Relaxed structures from a DFT study of BHCl2 adsorbed on Ir(111)

They can include metastable forms and reference structures, such as a clean host or a free molecule. Learned potentials proposed many of the starting structures, and made any amorphous part.

A slab (BCl2HIr96), relaxed in rev-vdW-DF2 with the first 64 atoms held:
100
Lattice="10.9144 0 0 -5.4572 9.4522 0 0 0 27.5" pbc="T T F"
Ir 1.364 0.788 6
Ir 4.093 0.788 6
Ir 6.822 0.788 6
Ir 9.55 0.788 6
Ir 0 3.151 6
Ir 2.729 3.151 6
Ir 5.457 3.151 6
Ir 8.186 3.151 6
Ir -1.364 5.514 6
Ir 1.364 5.514 6
Ir 4.093 5.514 6
Ir 6.822 5.514 6
Ir -2.729 7.877 6
Ir 0 7.877 6
Ir 2.729 7.877 6
Ir 5.457 7.877 6
Ir 0 0 8.228
Ir 2.729 0 8.228
Ir 5.457 0 8.228
Ir 8.186 0 8.228
Ir -1.364 2.363 8.228
Ir 1.364 2.363 8.228
Ir 4.093 2.363 8.228
Ir 6.822 2.363 8.228
Ir -2.729 4.726 8.228
Ir 0 4.726 8.228
Ir 2.729 4.726 8.228
Ir 5.457 4.726 8.228
Ir -4.093 7.089 8.228
Ir -1.364 7.089 8.228
Ir 1.364 7.089 8.228
Ir 4.093 7.089 8.228
Ir 0 1.575 10.456
Ir 2.729 1.575 10.456
Ir 5.457 1.575 10.456
Ir 8.186 1.575 10.456
Ir -1.364 3.938 10.456
Ir 1.364 3.938 10.456
Ir 4.093 3.938 10.456
Ir 6.822 3.938 10.456
Ir -2.729 6.301 10.456
Ir 0 6.301 10.456
Ir 2.729 6.301 10.456
Ir 5.457 6.301 10.456
Ir -4.093 8.665 10.456
Ir -1.364 8.665 10.456
Ir 1.364 8.665 10.456
Ir 4.093 8.665 10.456
Ir 1.364 0.788 12.684
Ir 4.093 0.788 12.684
Ir 6.822 0.788 12.684
Ir 9.55 0.788 12.684
Ir 0 3.151 12.684
Ir 2.729 3.151 12.684
Ir 5.457 3.151 12.684
Ir 8.186 3.151 12.684
Ir -1.364 5.514 12.684
Ir 1.364 5.514 12.684
Ir 4.093 5.514 12.684
Ir 6.822 5.514 12.684
Ir -2.729 7.877 12.684
Ir 0 7.877 12.684
Ir 2.729 7.877 12.684
Ir 5.457 7.877 12.684
Ir 2.737 0.004 14.897
Ir 5.463 0.013 14.914
Ir 8.186 0.003 14.897
Ir 1.374 2.362 14.897
Ir 4.101 2.373 14.918
Ir 9.548 2.362 14.897
Ir 0.008 4.722 14.9
Ir 2.736 4.722 14.891
Ir 5.452 4.714 14.918
Ir 8.178 4.715 14.914
Ir -1.355 7.084 14.885
Ir 1.372 7.084 14.9
Ir 4.099 7.082 14.897
Ir 6.822 7.08 14.897
Ir -5.452 9.449 14.894
Ir 6.809 2.37 14.954
Ir 5.461 1.527 17.132
Ir 0.009 1.566 17.079
Ir 2.702 1.56 17.07
Ir 8.228 1.551 17.081
Ir -1.321 3.929 17.077
Ir 1.387 3.929 17.076
Ir 6.865 3.96 17.132
Ir -2.7 6.314 17.064
Ir 0.015 6.293 17.078
Ir 2.748 6.287 17.076
Ir 5.457 6.332 17.07
Ir -1.36 8.633 17.065
Ir 1.394 8.632 17.077
Ir -4.078 8.656 17.08
Ir 4.105 8.661 17.079
Ir 4.111 3.928 17.215
B 4.707 3.584 19.245
Cl 5.015 1.683 19.525
Cl 6.507 4.27 19.524
H 3.974 4.006 20.097

A slab (BCl2HIr96), relaxed in rev-vdW-DF2 with the first 64 atoms held:
100
Lattice="10.9144 0 0 -5.4572 9.4522 0 0 0 27.5" pbc="T T F"
Ir 1.364 0.788 6
Ir 4.093 0.788 6
Ir 6.822 0.788 6
Ir 9.55 0.788 6
Ir 0 3.151 6
Ir 2.729 3.151 6
Ir 5.457 3.151 6
Ir 8.186 3.151 6
Ir -1.364 5.514 6
Ir 1.364 5.514 6
Ir 4.093 5.514 6
Ir 6.822 5.514 6
Ir -2.729 7.877 6
Ir 0 7.877 6
Ir 2.729 7.877 6
Ir 5.457 7.877 6
Ir 0 0 8.228
Ir 2.729 0 8.228
Ir 5.457 0 8.228
Ir 8.186 0 8.228
Ir -1.364 2.363 8.228
Ir 1.364 2.363 8.228
Ir 4.093 2.363 8.228
Ir 6.822 2.363 8.228
Ir -2.729 4.726 8.228
Ir 0 4.726 8.228
Ir 2.729 4.726 8.228
Ir 5.457 4.726 8.228
Ir -4.093 7.089 8.228
Ir -1.364 7.089 8.228
Ir 1.364 7.089 8.228
Ir 4.093 7.089 8.228
Ir 0 1.575 10.456
Ir 2.729 1.575 10.456
Ir 5.457 1.575 10.456
Ir 8.186 1.575 10.456
Ir -1.364 3.938 10.456
Ir 1.364 3.938 10.456
Ir 4.093 3.938 10.456
Ir 6.822 3.938 10.456
Ir -2.729 6.301 10.456
Ir 0 6.301 10.456
Ir 2.729 6.301 10.456
Ir 5.457 6.301 10.456
Ir -4.093 8.665 10.456
Ir -1.364 8.665 10.456
Ir 1.364 8.665 10.456
Ir 4.093 8.665 10.456
Ir 1.364 0.788 12.684
Ir 4.093 0.788 12.684
Ir 6.822 0.788 12.684
Ir 9.55 0.788 12.684
Ir 0 3.151 12.684
Ir 2.729 3.151 12.684
Ir 5.457 3.151 12.684
Ir 8.186 3.151 12.684
Ir -1.364 5.514 12.684
Ir 1.364 5.514 12.684
Ir 4.093 5.514 12.684
Ir 6.822 5.514 12.684
Ir -2.729 7.877 12.684
Ir 0 7.877 12.684
Ir 2.729 7.877 12.684
Ir 5.457 7.877 12.684
Ir 0.002 0.003 14.876
Ir 4.097 2.348 14.903
Ir -1.358 2.36 14.896
Ir 1.375 2.352 14.903
Ir 6.827 2.355 14.899
Ir -2.721 4.741 14.926
Ir 0.002 4.731 14.902
Ir 2.736 4.722 14.893
Ir 5.469 4.728 14.898
Ir -4.073 7.096 14.916
Ir -1.362 7.102 14.928
Ir 1.364 7.091 14.894
Ir 4.104 7.089 14.897
Ir -2.722 9.437 14.916
Ir -0.002 9.445 14.894
Ir 2.729 9.445 14.907
Ir 0.017 1.558 17.074
Ir 2.743 1.603 17.086
Ir 5.48 1.579 17.075
Ir 8.209 1.565 17.079
Ir -1.334 3.905 17.078
Ir 1.385 3.93 17.078
Ir 4.115 3.933 17.08
Ir 6.83 3.911 17.078
Ir -2.713 6.248 17.135
Ir 0.049 6.268 17.076
Ir 2.748 6.292 17.077
Ir 5.446 6.285 17.076
Ir 1.406 8.656 17.077
Ir 4.13 8.652 17.074
Ir -4.081 8.662 17.153
Ir -1.321 8.662 17.271
H -0.611 8.713 18.703
B -2.8 8.525 18.855
Cl -2.796 6.725 19.562
Cl 2.513 0.277 20.18

A slab (BCl2HIr96), relaxed in rev-vdW-DF2 with the first 64 atoms held:
100
Lattice="10.9144 0 0 -5.4572 9.4522 0 0 0 27.5" pbc="T T F"
Ir 1.364 0.788 6
Ir 4.093 0.788 6
Ir 6.822 0.788 6
Ir 9.55 0.788 6
Ir 0 3.151 6
Ir 2.729 3.151 6
Ir 5.457 3.151 6
Ir 8.186 3.151 6
Ir -1.364 5.514 6
Ir 1.364 5.514 6
Ir 4.093 5.514 6
Ir 6.822 5.514 6
Ir -2.729 7.877 6
Ir 0 7.877 6
Ir 2.729 7.877 6
Ir 5.457 7.877 6
Ir 0 0 8.228
Ir 2.729 0 8.228
Ir 5.457 0 8.228
Ir 8.186 0 8.228
Ir -1.364 2.363 8.228
Ir 1.364 2.363 8.228
Ir 4.093 2.363 8.228
Ir 6.822 2.363 8.228
Ir -2.729 4.726 8.228
Ir 0 4.726 8.228
Ir 2.729 4.726 8.228
Ir 5.457 4.726 8.228
Ir -4.093 7.089 8.228
Ir -1.364 7.089 8.228
Ir 1.364 7.089 8.228
Ir 4.093 7.089 8.228
Ir 0 1.575 10.456
Ir 2.729 1.575 10.456
Ir 5.457 1.575 10.456
Ir 8.186 1.575 10.456
Ir -1.364 3.938 10.456
Ir 1.364 3.938 10.456
Ir 4.093 3.938 10.456
Ir 6.822 3.938 10.456
Ir -2.729 6.301 10.456
Ir 0 6.301 10.456
Ir 2.729 6.301 10.456
Ir 5.457 6.301 10.456
Ir -4.093 8.665 10.456
Ir -1.364 8.665 10.456
Ir 1.364 8.665 10.456
Ir 4.093 8.665 10.456
Ir 1.364 0.788 12.684
Ir 4.093 0.788 12.684
Ir 6.822 0.788 12.684
Ir 9.55 0.788 12.684
Ir 0 3.151 12.684
Ir 2.729 3.151 12.684
Ir 5.457 3.151 12.684
Ir 8.186 3.151 12.684
Ir -1.364 5.514 12.684
Ir 1.364 5.514 12.684
Ir 4.093 5.514 12.684
Ir 6.822 5.514 12.684
Ir -2.729 7.877 12.684
Ir 0 7.877 12.684
Ir 2.729 7.877 12.684
Ir 5.457 7.877 12.684
Ir -1.36 2.355 14.894
Ir 1.367 2.351 14.895
Ir 4.104 2.355 14.895
Ir 6.826 2.359 14.904
Ir 0.003 4.72 14.894
Ir 2.738 4.727 14.892
Ir 5.458 4.744 14.929
Ir 8.183 4.725 14.9
Ir -1.363 7.086 14.897
Ir 1.371 7.092 14.906
Ir 4.09 7.102 14.903
Ir 6.803 7.078 14.927
Ir -5.45 9.443 14.885
Ir -2.724 9.441 14.899
Ir 0.031 9.436 14.944
Ir 2.733 9.449 14.905
Ir 2.711 6.241 17.047
Ir 0.014 1.573 17.072
Ir 2.737 1.567 17.081
Ir 5.464 1.578 17.086
Ir 8.197 1.596 17.073
Ir -1.355 3.931 17.083
Ir 1.371 3.917 17.076
Ir 4.094 3.907 17.074
Ir 6.838 3.921 17.085
Ir -2.709 6.291 17.083
Ir -0.01 6.276 17.07
Ir -4.064 8.674 17.07
Ir -1.368 8.652 17.083
Ir 4.12 8.689 17.126
Ir 5.448 6.297 17.167
Ir 1.378 8.645 17.161
B 3.971 8.401 19.213
Cl 4.883 6.7 19.544
Cl 2.042 8.242 19.529
H 4.398 9.195 20.003
